Relaxed structures from a DFT study of Er in place of Hf at the 180° domain wall on (010) in polar orthorhombic (Pca21) Hf0.5Zr0.5O2

They can include metastable forms and reference structures, such as a clean host or a free molecule. Learned potentials proposed many of the starting structures, and made any amorphous part.

The defect with the wall at one place (ErHf27O112Zr28, charge -1), relaxed in r2SCAN+rVV10:
168
Lattice="5.0629 5.2509 0 -5.0629 5.2509 0 0.001 0.0001 35.2089" pbc="T T T"
O -1.288 1.373 0.242
O -3.835 6.498 0.245
O 1.228 6.499 0.244
O -1.288 6.625 0.241
Hf 0.011 2.8 1.157
Zr -2.523 5.072 1.162
Zr 2.54 5.072 1.162
Hf 0.01 8.051 1.158
O 1.891 3.267 2.121
O -0.63 4.554 2.149
O 1.891 8.518 2.121
O -0.63 9.805 2.149
O -0.612 1.93 2.893
O -3.156 5.894 2.918
O 1.906 5.894 2.917
O -0.612 7.181 2.893
Hf 0.038 0.169 3.861
Hf 0.038 5.42 3.861
Zr -2.493 7.701 3.854
Zr 2.57 7.701 3.854
O -1.22 3.857 4.82
O -3.767 4.008 4.818
O 1.296 4.008 4.818
O -1.22 9.108 4.82
O 1.298 1.383 5.241
O -1.218 6.482 5.238
O 3.845 6.482 5.238
O 1.298 6.634 5.24
Hf 0.04 2.795 6.189
Zr -2.491 5.076 6.196
Zr 2.572 5.075 6.196
Hf 0.04 8.046 6.189
O -3.152 3.269 7.14
O 1.911 3.269 7.14
O -0.608 4.556 7.165
O -0.608 9.807 7.165
O -0.62 1.931 7.91
O -3.161 5.892 7.938
O 1.902 5.892 7.938
O -0.62 7.181 7.91
Hf 0.022 0.176 8.893
Hf 0.022 5.426 8.893
Zr -2.511 7.698 8.888
Zr 2.552 7.698 8.888
O 1.242 3.876 9.814
O -1.273 3.999 9.817
O 3.79 3.999 9.816
O 1.242 9.126 9.814
O 1.273 1.37 10.262
O -1.242 6.504 10.264
O 3.821 6.505 10.265
O 1.273 6.621 10.261
Hf -0.019 2.802 11.204
Zr -2.549 5.073 11.211
Zr 2.515 5.073 11.211
Hf -0.019 8.053 11.203
O -1.898 3.267 12.142
O -1.898 8.518 12.141
O 0.625 4.558 12.171
O 0.624 9.81 12.169
O 0.62 1.927 12.912
O -1.897 5.901 12.936
O 3.166 5.9 12.936
O 0.621 7.178 12.911
Hf -0.031 0.169 13.908
Hf -0.031 5.421 13.907
Zr -2.563 7.706 13.902
Zr 2.501 7.705 13.902
O 1.22 3.854 14.85
O -1.296 4.018 14.845
O 3.766 4.017 14.844
O 1.221 9.104 14.844
O -1.282 1.391 15.26
O -3.827 6.481 15.253
O 1.235 6.478 15.254
O -1.282 6.643 15.257
Hf -0.026 2.795 16.239
Zr -2.56 5.083 16.248
Hf -0.026 8.045 16.239
Zr 2.506 5.081 16.251
O -1.871 3.286 17.183
O 0.652 4.541 17.219
O -1.87 8.535 17.185
O 0.641 9.803 17.198
O 0.664 1.91 17.912
O -1.849 5.92 17.939
O 3.21 5.912 17.948
O 0.672 7.155 17.907
Hf -0.005 0.164 18.944
Hf -0.012 5.426 18.945
Zr -2.544 7.711 18.939
Zr 2.53 7.707 18.936
O 1.249 9.105 19.817
O 1.243 3.863 19.883
O -1.275 4.019 19.872
O 3.788 4.014 19.88
O -1.26 1.387 20.3
O -3.804 6.489 20.267
O 1.25 6.501 20.289
O -1.268 6.649 20.283
Hf -0.009 2.805 21.279
Zr -2.539 5.076 21.281
Zr 2.509 5.085 21.286
Hf -0.006 8.062 21.266
O -4.343 4.532 22.134
O -1.84 3.293 22.244
O 0.626 4.596 22.222
O -1.824 8.582 22.262
O 0.726 2 22.937
O -1.876 5.919 23.009
O 3.055 5.951 22.995
O 0.601 7.217 23.008
Er -0.026 0.143 23.963
Hf -0.02 5.426 23.972
Zr -2.547 7.71 23.991
Zr 2.499 7.712 23.985
O 1.216 3.884 24.935
O -1.281 4.023 24.951
O 3.729 3.951 25.024
O 1.266 9.054 25.034
O -1.333 1.427 25.406
O 1.214 6.467 25.359
O -3.79 6.56 25.437
O -1.273 6.613 25.366
Hf -0.023 2.795 26.306
Zr -2.563 5.086 26.319
Zr 2.5 5.084 26.317
Hf -0.038 8.031 26.325
O -1.855 3.313 27.336
O 0.657 4.536 27.338
O 0.641 9.794 27.344
O -1.866 8.546 27.351
O 0.643 7.164 28.048
O 0.615 1.93 28.067
O -1.884 5.915 28.072
O 3.171 5.91 28.078
Hf -0.049 0.17 29.017
Hf -0.044 5.417 29.015
Zr -2.583 7.706 29.016
Zr 2.495 7.708 29.006
O 1.217 3.857 30.011
O -1.295 4.019 30.012
O 3.765 4.02 30.015
O 1.22 9.104 30.006
O -1.317 1.394 30.422
O -3.865 6.475 30.424
O 1.199 6.477 30.416
O -1.314 6.642 30.418
Hf -0.046 8.044 31.35
Hf -0.048 2.793 31.354
Zr -2.579 5.079 31.357
Zr 2.483 5.083 31.358
O -1.911 3.275 32.331
O 3.151 3.275 32.33
O 0.608 4.549 32.357
O 0.609 9.798 32.356
O 0.609 1.933 33.098
O -1.912 5.891 33.124
O 3.151 5.89 33.125
O 0.611 7.183 33.095
Zr -2.562 7.697 34.048
Zr 2.5 7.696 34.049
Hf -0.032 0.175 34.056
Hf -0.033 5.427 34.056
O -1.256 3.879 35.002
O -3.803 3.993 35.006
O 1.26 3.994 35.005
O -1.256 9.13 35.002

The defect with the wall at one place (ErHf27O112Zr28, charge -1), relaxed in r2SCAN+rVV10:
168
Lattice="5.0629 5.2509 0 -5.0629 5.2509 0 0.001 0.0001 35.2089" pbc="T T T"
O -1.21 1.37 0.211
O -3.757 6.505 0.214
O 1.306 6.505 0.214
O -1.21 6.621 0.211
Hf 0.082 2.802 1.153
Zr -2.451 5.073 1.16
Zr 2.612 5.073 1.16
Hf 0.082 8.053 1.153
O -3.102 3.267 2.091
O 1.961 3.267 2.092
O -0.562 4.558 2.12
O -0.561 9.81 2.119
O -0.556 1.928 2.861
O -3.103 5.9 2.886
O 1.961 5.901 2.885
O -0.558 7.178 2.86
Hf 0.094 0.169 3.857
Hf 0.094 5.421 3.857
Zr -2.438 7.705 3.852
Zr 2.626 7.706 3.851
O -1.158 3.854 4.799
O -3.703 4.017 4.793
O 1.358 4.017 4.794
O -1.159 9.103 4.793
O -1.173 1.229 5.202
O -1.173 6.477 5.203
O -3.719 6.641 5.209
O 1.344 6.642 5.206
Hf 0.088 2.794 6.189
Zr -2.443 5.08 6.201
Zr 2.622 5.082 6.197
Hf 0.088 8.044 6.189
O -3.132 3.283 7.135
O 1.933 3.285 7.133
O -0.58 9.801 7.147
O -0.59 4.54 7.169
O -0.602 1.909 7.862
O -3.148 5.911 7.897
O 1.91 5.919 7.888
O -0.61 7.154 7.857
Hf 0.066 0.162 8.893
Hf 0.073 5.425 8.894
Zr -2.47 7.706 8.885
Zr 2.605 7.71 8.889
O -1.182 3.86 9.832
O -3.728 4.012 9.829
O 1.335 4.017 9.821
O -1.188 9.103 9.766
O 1.321 1.385 10.249
O -1.19 6.498 10.238
O 3.864 6.486 10.216
O 1.328 6.647 10.233
Hf 0.068 2.802 11.229
Zr -2.449 5.084 11.236
Zr 2.599 5.074 11.23
Hf 0.065 8.06 11.216
O -0.664 9.776 12.087
O -3.182 3.331 12.213
O 1.898 3.291 12.194
O -0.568 4.591 12.173
O -0.67 1.995 12.884
O -2.997 5.95 12.943
O 1.933 5.918 12.957
O -0.543 7.213 12.957
Er 0.086 0.14 13.913
Hf 0.079 5.423 13.923
Zr -2.439 7.71 13.934
Zr 2.606 7.708 13.94
O -1.156 3.881 14.884
O 1.341 4.021 14.901
O -3.669 3.948 14.974
O -1.205 9.051 14.984
O -1.154 6.465 15.309
O 1.333 6.61 15.316
O -1.212 1.307 15.386
O -3.669 6.675 15.357
Hf 0.084 2.792 16.256
Zr -2.439 5.081 16.267
Zr 2.624 5.083 16.269
Hf 0.098 8.029 16.274
O -3.135 3.292 17.301
O 1.916 3.311 17.285
O -0.595 4.535 17.287
O -0.579 9.793 17.293
O -0.554 1.928 18.016
O -3.109 5.908 18.027
O 1.945 5.913 18.022
O -0.582 7.162 17.997
Hf 0.111 0.168 18.966
Hf 0.106 5.415 18.965
Zr -2.433 7.707 18.956
Zr 2.645 7.704 18.966
O -1.155 3.855 19.961
O -3.703 4.018 19.965
O 1.358 4.018 19.962
O -1.158 9.102 19.956
O -1.136 1.223 20.373
O -1.137 6.476 20.366
O -3.684 6.644 20.371
O 1.376 6.641 20.367
Hf 0.111 2.793 21.303
Zr -2.42 5.082 21.307
Zr 2.642 5.078 21.307
Hf 0.11 8.043 21.299
O -3.087 3.273 22.28
O 1.975 3.274 22.281
O -0.544 4.549 22.306
O -0.545 9.798 22.305
O -0.545 1.932 23.047
O -0.547 7.182 23.045
O -3.088 5.89 23.075
O 1.976 5.89 23.074
Hf 0.096 0.175 24.005
Hf 0.097 5.427 24.006
Zr -2.437 7.696 23.999
Zr 2.626 7.697 23.998
O 1.32 3.879 24.952
O -1.196 3.993 24.955
O 1.32 9.13 24.952
O -1.196 9.244 24.955
O -1.165 1.247 25.403
O -1.165 6.499 25.403
O -3.712 6.624 25.4
O 1.35 6.625 25.4
Hf 0.052 2.8 26.316
Zr -2.477 5.072 26.321
Zr 2.586 5.072 26.321
Hf 0.053 8.051 26.316
O -1.829 3.267 27.279
O -4.369 4.554 27.307
O 0.693 4.554 27.307
O -1.828 8.518 27.279
O 0.675 1.93 28.051
O -1.843 5.894 28.076
O 3.22 5.894 28.076
O 0.675 7.181 28.051
Hf 0.025 0.169 29.02
Hf 0.025 5.42 29.02
Zr -2.506 7.701 29.012
Zr 2.556 7.701 29.012
O 1.284 3.857 29.979
O -1.233 4.009 29.976
O 3.83 4.009 29.976
O 1.284 9.108 29.979
O -1.235 1.383 30.399
O -3.781 6.482 30.396
O 1.281 6.482 30.396
O -1.235 6.634 30.399
Hf 0.023 2.795 31.347
Hf 0.023 8.046 31.347
Zr -2.508 5.076 31.354
Zr 2.555 5.076 31.354
O -1.847 3.27 32.298
O -4.391 4.556 32.323
O 0.672 4.556 32.323
O -1.847 8.521 32.298
O 0.684 1.931 33.068
O -1.838 5.893 33.096
O 3.225 5.893 33.096
O 0.684 7.182 33.068
Zr -2.488 7.698 34.046
Zr 2.575 7.698 34.046
Hf 0.042 0.176 34.051
Hf 0.042 5.427 34.051
O -1.178 3.876 34.972
O -3.725 3.999 34.974
O 1.338 3.999 34.975
O -1.178 9.127 34.972

The defect with the wall at one place (ErHf27O112Zr28, charge -1), relaxed in r2SCAN+rVV10:
168
Lattice="5.0629 5.2509 0 -5.0629 5.2509 0 0.001 0.0001 35.2089" pbc="T T T"
O -1.277 1.372 0.229
O -3.824 6.501 0.231
O 1.239 6.501 0.231
O -1.277 6.623 0.229
Hf 0.02 2.801 1.157
Zr -2.514 5.071 1.163
Zr 2.549 5.071 1.163
Hf 0.02 8.052 1.157
O 1.902 3.266 2.107
O -0.62 4.558 2.135
O 1.902 8.517 2.107
O -0.62 9.809 2.135
O -0.608 1.929 2.88
O -3.152 5.897 2.905
O 1.911 5.897 2.905
O -0.607 7.18 2.88
Hf 0.043 0.169 3.861
Hf 0.043 5.42 3.861
Zr -2.488 7.702 3.855
Zr 2.575 7.702 3.855
O -1.211 3.857 4.807
O -3.757 4.01 4.804
O 1.305 4.01 4.804
O -1.211 9.108 4.806
O 1.3 1.383 5.227
O -1.216 6.484 5.225
O 3.847 6.484 5.225
O 1.3 6.634 5.227
Hf 0.046 2.796 6.189
Zr -2.485 5.076 6.196
Zr 2.578 5.075 6.196
Hf 0.047 8.047 6.189
O -3.144 3.267 7.126
O 1.917 3.268 7.127
O -0.601 4.559 7.151
O -0.6 9.81 7.151
O -0.619 1.929 7.897
O -3.16 5.895 7.924
O 1.903 5.895 7.924
O -0.619 7.18 7.896
Hf 0.024 0.176 8.893
Hf 0.024 5.427 8.892
Zr -2.509 7.7 8.888
Zr 2.554 7.698 8.888
O 1.243 3.876 9.802
O -1.273 4.002 9.803
O 3.789 4.001 9.802
O 1.244 9.124 9.797
O 1.274 1.37 10.248
O 1.274 6.619 10.248
O -1.242 6.507 10.251
O 3.821 6.506 10.254
Hf -0.016 2.804 11.203
Zr -2.547 5.073 11.21
Zr 2.518 5.071 11.214
Hf -0.015 8.054 11.203
O -1.898 3.264 12.124
O -1.896 8.513 12.126
O 0.618 9.82 12.142
O 0.628 4.559 12.162
O 0.626 1.927 12.901
O -1.884 5.9 12.924
O 3.174 5.892 12.934
O 0.634 7.172 12.896
Hf -0.011 0.165 13.909
Hf -0.019 5.428 13.91
Zr -2.55 7.704 13.904
Zr 2.524 7.701 13.9
O 1.241 3.866 14.841
O -1.276 4.007 14.829
O 3.787 4.002 14.836
O 1.248 9.109 14.774
O -3.805 6.489 15.235
O -1.262 1.378 15.268
O 1.249 6.502 15.256
O -1.27 6.64 15.251
Hf -0.008 2.8 16.24
Zr -2.539 5.07 16.241
Zr 2.508 5.08 16.247
Hf -0.006 8.058 16.226
O -4.342 4.525 17.095
O -1.841 3.288 17.204
O 0.624 4.591 17.182
O -1.825 8.579 17.221
O 0.726 1.995 17.898
O -1.878 5.914 17.971
O 3.051 5.946 17.957
O 0.598 7.214 17.971
Er -0.025 0.139 18.923
Hf -0.02 5.422 18.933
Zr 2.498 7.708 18.946
Zr -2.547 7.706 18.951
O 1.216 3.88 19.896
O -1.281 4.019 19.912
O 3.729 3.947 19.985
O 1.266 9.05 19.995
O 1.214 6.463 20.32
O -1.272 6.609 20.327
O -1.333 1.423 20.368
O -3.79 6.556 20.397
Hf -0.023 2.791 21.267
Zr -2.562 5.082 21.28
Zr 2.501 5.081 21.278
Hf -0.037 8.027 21.285
O -1.851 3.311 22.299
O 0.661 4.531 22.3
O -1.861 8.544 22.315
O 0.645 9.789 22.307
O 0.618 1.925 23.025
O -1.881 5.913 23.031
O 3.173 5.908 23.037
O 0.647 7.159 23.006
Hf -0.05 0.166 23.977
Hf -0.045 5.413 23.975
Zr -2.584 7.705 23.977
Zr 2.493 7.707 23.966
O 1.217 3.85 24.979
O -1.295 4.023 24.98
O 3.765 4.023 24.984
O 1.22 9.096 24.974
O -1.318 1.4 25.379
O -3.865 6.465 25.381
O 1.199 6.467 25.373
O -1.315 6.648 25.375
Hf -0.044 2.788 26.318
Zr -2.576 5.082 26.322
Zr 2.486 5.085 26.323
Hf -0.043 8.039 26.314
O -1.879 3.291 27.318
O 0.641 4.528 27.344
O -1.879 8.541 27.317
O 0.642 9.778 27.343
O 0.63 1.912 28.04
O 0.632 7.162 28.037
O -1.889 5.91 28.065
O 3.175 5.909 28.066
Hf -0.047 0.164 29.019
Hf -0.047 5.416 29.019
Zr -2.579 7.705 29.011
Zr 2.484 7.704 29.012
O 1.214 3.85 30
O -1.303 4.016 29.997
O 3.761 4.016 29.997
O 1.214 9.101 30
O -1.313 1.39 30.408
O -3.86 6.475 30.406
O 1.203 6.475 30.406
O -1.313 6.641 30.408
Hf -0.048 2.792 31.353
Zr -2.58 5.079 31.358
Zr 2.483 5.078 31.358
Hf -0.049 8.043 31.353
O -1.912 3.273 32.318
O 3.151 3.273 32.318
O 0.606 4.551 32.343
O 0.606 9.802 32.343
O 0.617 1.931 33.084
O -1.905 5.892 33.112
O 3.158 5.892 33.112
O 0.617 7.182 33.083
Hf -0.025 0.175 34.056
Hf -0.025 5.426 34.056
Zr -2.555 7.697 34.05
Zr 2.508 7.697 34.05
O -1.246 3.877 34.989
O -3.793 3.996 34.992
O 1.27 3.996 34.992
O -1.246 9.128 34.989

The defect with the wall at one place (ErHf27O112Zr28, charge -1), relaxed in r2SCAN+rVV10:
168
Lattice="5.0629 5.2509 0 -5.0629 5.2509 0 0.001 0.0001 35.2089" pbc="T T T"
O -1.273 1.372 0.228
O -3.821 6.501 0.231
O 1.242 6.501 0.231
O -1.273 6.623 0.228
Hf 0.024 2.801 1.157
Zr -2.51 5.072 1.162
Zr 2.553 5.072 1.162
Hf 0.024 8.052 1.157
O 1.904 3.267 2.109
O -0.618 4.556 2.137
O 1.904 8.518 2.109
O -0.618 9.806 2.137
O -0.603 1.927 2.878
O -3.147 5.898 2.902
O 1.916 5.898 2.902
O -0.603 7.178 2.878
Hf 0.053 0.168 3.86
Hf 0.053 5.418 3.86
Zr -2.478 7.704 3.854
Zr 2.585 7.704 3.854
O -1.2 3.851 4.813
O -3.747 4.015 4.811
O 1.316 4.015 4.811
O -1.2 9.102 4.814
O 1.31 1.39 5.223
O -1.206 6.476 5.221
O 3.857 6.476 5.221
O 1.31 6.641 5.223
Hf 0.054 2.792 6.193
Zr -2.478 5.079 6.2
Zr 2.585 5.079 6.2
Hf 0.054 8.042 6.193
O -3.163 3.283 7.152
O 1.899 3.284 7.153
O -0.62 4.54 7.177
O -0.621 9.79 7.178
O -0.628 1.908 7.879
O -3.171 5.916 7.904
O 1.893 5.916 7.905
O -0.627 7.159 7.88
Hf 0.052 0.165 8.895
Hf 0.054 5.415 8.896
Zr -2.478 7.707 8.891
Zr 2.585 7.707 8.891
O -1.191 3.849 9.835
O -3.741 4.018 9.829
O 1.324 4.018 9.835
O -1.193 9.1 9.838
O 1.31 1.388 10.244
O -1.205 6.48 10.244
O 3.857 6.48 10.245
O 1.31 6.635 10.246
Hf 0.061 2.796 11.229
Zr -2.47 5.074 11.235
Zr 2.593 5.075 11.238
Hf 0.063 8.046 11.228
O -3.121 3.257 12.136
O 1.927 3.269 12.155
O -0.59 4.558 12.184
O -0.589 9.808 12.184
O -0.611 1.922 12.924
O -3.156 5.9 12.941
O -0.613 7.173 12.92
O 1.906 5.893 12.956
Hf 0.036 0.172 13.939
Hf 0.027 5.429 13.935
Zr -2.501 7.7 13.925
Zr 2.567 7.696 13.918
O 1.254 3.881 14.837
O -1.264 3.997 14.832
O 3.799 3.992 14.836
O 1.262 9.117 14.767
O 1.283 1.375 15.266
O -1.241 6.512 15.281
O 3.827 6.505 15.3
O 1.278 6.629 15.287
Hf -0.006 2.806 16.244
Zr -2.534 5.058 16.247
Hf -0.007 8.066 16.229
Zr 2.508 5.075 16.252
O -4.38 4.554 17.067
O -1.877 3.269 17.187
O 0.59 4.611 17.165
O -1.862 8.559 17.202
O 0.684 2.021 17.931
O -1.916 5.898 17.995
O 3.012 5.925 17.985
O 0.563 7.235 17.993
Er -0.032 0.143 18.926
Hf -0.029 5.428 18.937
Zr -2.559 7.704 18.957
Zr 2.49 7.703 18.954
O 1.212 3.889 19.896
O -1.285 4.013 19.909
O 3.724 3.942 19.981
O 1.262 9.056 19.994
O 1.209 6.469 20.327
O -1.277 6.606 20.334
O -1.337 1.42 20.375
O -3.794 6.561 20.404
Hf -0.028 2.794 21.268
Zr -2.566 5.083 21.281
Zr 2.497 5.081 21.278
Hf -0.042 8.03 21.285
O -1.858 3.312 22.297
O 0.654 4.534 22.3
O -1.869 8.545 22.313
O 0.637 9.792 22.306
O 0.61 1.929 23.028
O -1.889 5.913 23.034
O 3.166 5.908 23.04
O 0.639 7.163 23.009
Hf -0.054 0.168 23.977
Hf -0.049 5.415 23.976
Zr -2.588 7.705 23.978
Zr 2.489 7.708 23.967
O 1.214 3.852 24.979
O -1.299 4.023 24.98
O 3.762 4.023 24.983
O 1.217 9.099 24.974
O -1.321 1.401 25.38
O -3.868 6.467 25.382
O 1.196 6.469 25.374
O -1.318 6.649 25.376
Hf -0.046 2.789 26.319
Zr -2.579 5.083 26.322
Zr 2.483 5.086 26.323
Hf -0.045 8.04 26.315
O -1.881 3.292 27.317
O 0.639 4.529 27.344
O -1.882 8.543 27.317
O 0.64 9.779 27.343
O 0.629 1.913 28.04
O 0.631 7.163 28.038
O -1.89 5.91 28.065
O 3.173 5.91 28.066
Hf -0.047 0.165 29.019
Hf -0.048 5.417 29.019
Zr -2.579 7.705 29.011
Zr 2.483 7.705 29.011
O 1.214 3.851 30
O -1.302 4.016 29.997
O 3.761 4.016 29.997
O 1.214 9.101 30
O -1.313 1.39 30.408
O -3.86 6.475 30.406
O 1.203 6.476 30.405
O -1.313 6.642 30.408
Hf -0.048 2.793 31.352
Zr -2.579 5.079 31.358
Zr 2.483 5.079 31.358
Hf -0.048 8.044 31.353
O -1.91 3.274 32.318
O 3.153 3.274 32.318
O 0.608 4.551 32.342
O 0.608 9.802 32.343
O 0.62 1.931 33.083
O -1.902 5.892 33.111
O 3.16 5.892 33.111
O 0.62 7.182 33.083
Zr -2.551 7.697 34.05
Zr 2.512 7.697 34.05
Hf -0.022 0.176 34.056
Hf -0.022 5.427 34.056
O -1.242 3.877 34.989
O -3.789 3.996 34.992
O 1.274 3.996 34.992
O -1.242 9.128 34.989

The defect with the wall at one place (ErHf27O112Zr28, charge -1), relaxed in r2SCAN+rVV10:
168
Lattice="5.0629 5.2509 0 -5.0629 5.2509 0 0.001 0.0001 35.2089" pbc="T T T"
O -1.219 1.372 0.224
O -3.767 6.502 0.227
O 1.296 6.502 0.227
O -1.219 6.623 0.224
Hf 0.076 2.801 1.153
Zr -2.457 5.072 1.159
Zr 2.606 5.072 1.158
Hf 0.076 8.052 1.153
O -3.107 3.268 2.105
O 1.956 3.268 2.105
O -0.566 4.556 2.133
O -0.566 9.807 2.133
O -0.553 1.928 2.874
O -3.097 5.898 2.898
O 1.966 5.898 2.898
O -0.553 7.179 2.874
Zr -2.43 7.704 3.85
Zr 2.633 7.704 3.85
Hf 0.101 0.168 3.856
Hf 0.101 5.419 3.856
O -1.153 3.852 4.81
O -3.7 4.016 4.807
O 1.363 4.016 4.808
O -1.153 9.103 4.809
O -1.16 1.226 5.216
O -1.16 6.476 5.216
O -3.706 6.643 5.218
O 1.357 6.643 5.218
Hf 0.099 2.792 6.188
Zr -2.433 5.081 6.196
Zr 2.631 5.081 6.196
Hf 0.099 8.043 6.188
O -3.122 3.286 7.149
O 1.94 3.287 7.15
O -0.581 4.538 7.176
O -0.579 9.79 7.175
O -0.586 1.908 7.873
O -3.13 5.917 7.898
O 1.933 5.918 7.898
O -0.587 7.158 7.872
Hf 0.096 0.164 8.89
Hf 0.096 5.416 8.89
Zr -2.435 7.708 8.885
Zr 2.628 7.71 8.885
O -1.151 3.846 9.84
O -3.696 4.024 9.833
O 1.366 4.025 9.835
O -1.151 9.095 9.834
O -1.166 1.224 10.233
O -1.166 6.472 10.234
O -3.712 6.645 10.24
O 1.351 6.646 10.236
Hf 0.098 2.793 11.227
Zr -2.434 5.08 11.238
Zr 2.632 5.082 11.235
Hf 0.098 8.044 11.226
O -3.121 3.282 12.171
O 1.944 3.283 12.169
O -0.581 4.539 12.207
O -0.569 9.801 12.185
O -0.592 1.907 12.899
O -3.139 5.911 12.933
O 1.92 5.919 12.924
O -0.602 7.152 12.893
Hf 0.077 0.161 13.931
Hf 0.084 5.425 13.931
Zr -2.458 7.703 13.922
Zr 2.616 7.709 13.925
O 1.348 4.012 14.849
O -1.177 9.105 14.797
O -1.17 3.863 14.866
O -3.715 4.006 14.86
O -1.184 1.243 15.256
O -1.176 6.503 15.277
O -3.727 6.627 15.29
O 1.343 6.64 15.272
Hf 0.088 2.804 16.262
Zr -2.429 5.079 16.27
Zr 2.617 5.067 16.259
Hf 0.083 8.063 16.251
O -0.619 9.798 17.098
O -3.144 3.318 17.233
O 1.946 3.273 17.201
O -0.526 4.604 17.188
O -0.628 2.014 17.939
O -2.95 5.934 18
O 1.961 5.897 18.002
O -0.51 7.232 18.009
Er 0.111 0.144 18.942
Hf 0.074 5.433 18.957
Zr -2.434 7.716 18.972
Zr 2.612 7.678 18.97
O 1.301 3.897 19.89
O -1.196 4.003 19.904
O 1.369 9.058 19.998
O -1.233 9.186 19.972
O -1.213 1.306 20.415
O -1.164 6.496 20.361
O 1.323 6.576 20.351
O -3.669 6.669 20.405
Hf 0.051 2.8 21.267
Zr -2.48 5.073 21.281
Zr 2.585 5.074 21.283
Hf 0.049 8.034 21.286
O -1.803 3.297 22.284
O 0.709 4.549 22.286
O -4.37 4.557 22.289
O -1.81 8.533 22.296
O 0.665 1.937 23.036
O 0.689 7.177 23.029
O -1.836 5.901 23.052
O 3.212 5.894 23.063
Hf 0.014 0.171 23.978
Hf 0.02 5.418 23.978
Zr -2.518 7.702 23.976
Zr 2.558 7.704 23.972
O 1.284 3.856 24.973
O -1.229 4.017 24.976
O 3.832 4.016 24.978
O 1.286 9.104 24.969
O -1.249 1.397 25.384
O -3.798 6.471 25.382
O 1.267 6.474 25.38
O -1.248 6.645 25.38
Hf 0.023 2.79 26.315
Zr -2.51 5.082 26.319
Zr 2.553 5.084 26.32
Hf 0.023 8.041 26.312
O -1.817 3.291 27.313
O -4.359 4.53 27.339
O 0.704 4.531 27.34
O -1.817 8.541 27.313
O 0.691 1.914 28.039
O 0.691 7.165 28.038
O -1.829 5.909 28.064
O 3.234 5.909 28.065
Hf 0.015 0.166 29.017
Hf 0.014 5.417 29.017
Zr -2.517 7.705 29.008
Zr 2.545 7.705 29.008
O 1.275 3.851 29.997
O -1.241 4.016 29.994
O 3.822 4.016 29.994
O 1.275 9.102 29.997
O -1.252 1.39 30.405
O -3.799 6.476 30.404
O 1.264 6.477 30.404
O -1.252 6.641 30.405
Hf 0.012 2.793 31.349
Hf 0.012 8.044 31.349
Zr -2.519 5.079 31.355
Zr 2.543 5.079 31.355
O -1.853 3.273 32.314
O 0.666 4.552 32.339
O -1.852 8.524 32.314
O 0.666 9.803 32.339
O 0.676 1.931 33.08
O -1.846 5.892 33.108
O 3.216 5.892 33.108
O 0.676 7.182 33.08
Zr -2.497 7.697 34.046
Zr 2.566 7.697 34.046
Hf 0.033 0.176 34.052
Hf 0.033 5.427 34.052
O -1.188 3.877 34.986
O -3.735 3.996 34.988
O 1.328 3.996 34.988
O -1.188 9.128 34.986
